Relaxed surfaces of Hf2Al3C4 (P63/mmc)

Miller indices refer to the conventional cell with roughly a = 3.3 Å, c = 22.0 Å. A slab's termination, or an adsorbate's site, needn't be the most stable one. Unless it was free, the lattice is the bulk crystal's, which may come from another functional.

A (0001) slab (6 Al, 8 C and 4 Hf atoms), relaxed in RPBE with the first 11 atoms held:
18
Lattice="3.3568 0 0 -1.6784 2.907 0 0 0 35.2661" pbc="T T F"
C 0 0 11.035
Hf 1.678 0.969 12.32
C 0 1.938 13.866
Al 0 0 14.571
C 0 0 16.612
Al 0 1.938 16.612
Al 0 0 18.654
C 0 1.938 19.359
Hf 1.678 0.969 20.904
C 0 0 22.189
Hf 0 1.938 23.474
Al 0 0 7.538
C 1.678 0.969 8.131
Hf 0 1.938 9.784
C 1.678 0.969 24.879
Al 0 0 25.784
C 0 0 27.775
Al 1.678 0.969 27.971

A (0001) slab with N added as an adsorbate (18 Al, 24 C, 12 Hf and 1 N atoms), relaxed in RPBE with the first 45 atoms held:
55
Lattice="0 5.8141 0 -5.0351 2.907 0 0 0 35.2661" pbc="T T F"
Al -1.678 0.969 6.046
Al -3.357 3.876 6.046
Al 0 3.876 6.046
C 0 0 6.241
C -1.678 2.907 6.241
C -3.357 5.814 6.241
Al 0 0 8.232
Al -1.678 2.907 8.232
Al -3.357 5.814 8.232
C -1.678 0.969 9.137
C -3.357 3.876 9.137
C 0 3.876 9.137
Hf -3.357 1.938 10.542
Hf 0 1.938 10.542
Hf -1.678 4.845 10.542
C 0 0 11.827
C -1.678 2.907 11.827
C -3.357 5.814 11.827
Hf -1.678 0.969 13.112
Hf -3.357 3.876 13.112
Hf 0 3.876 13.112
C -3.357 1.938 14.657
C 0 1.938 14.657
C -1.678 4.845 14.657
Al 0 0 15.362
Al -1.678 2.907 15.362
Al -3.357 5.814 15.362
C 0 0 17.404
Al -3.357 1.938 17.404
Al 0 1.938 17.404
C -1.678 2.907 17.404
Al -1.678 4.845 17.404
C -3.357 5.814 17.404
Al 0 0 19.445
Al -1.678 2.907 19.445
Al -3.357 5.814 19.445
C -3.357 1.938 20.15
C 0 1.938 20.15
C -1.678 4.845 20.15
Hf -1.678 0.969 21.696
Hf -3.357 3.876 21.696
Hf 0 3.876 21.696
C 0 0 22.981
C -1.678 2.907 22.981
C -3.357 5.814 22.981
Hf 0 1.95 24.235
Hf -1.668 4.839 24.235
Hf -3.368 7.746 24.235
C -0.001 3.876 25.591
C -1.679 0.969 26.036
C -3.357 3.877 26.036
Al -1.622 2.94 26.567
Al -0.001 5.749 26.567
Al -3.414 5.847 26.567
N 0 3.876 27.245
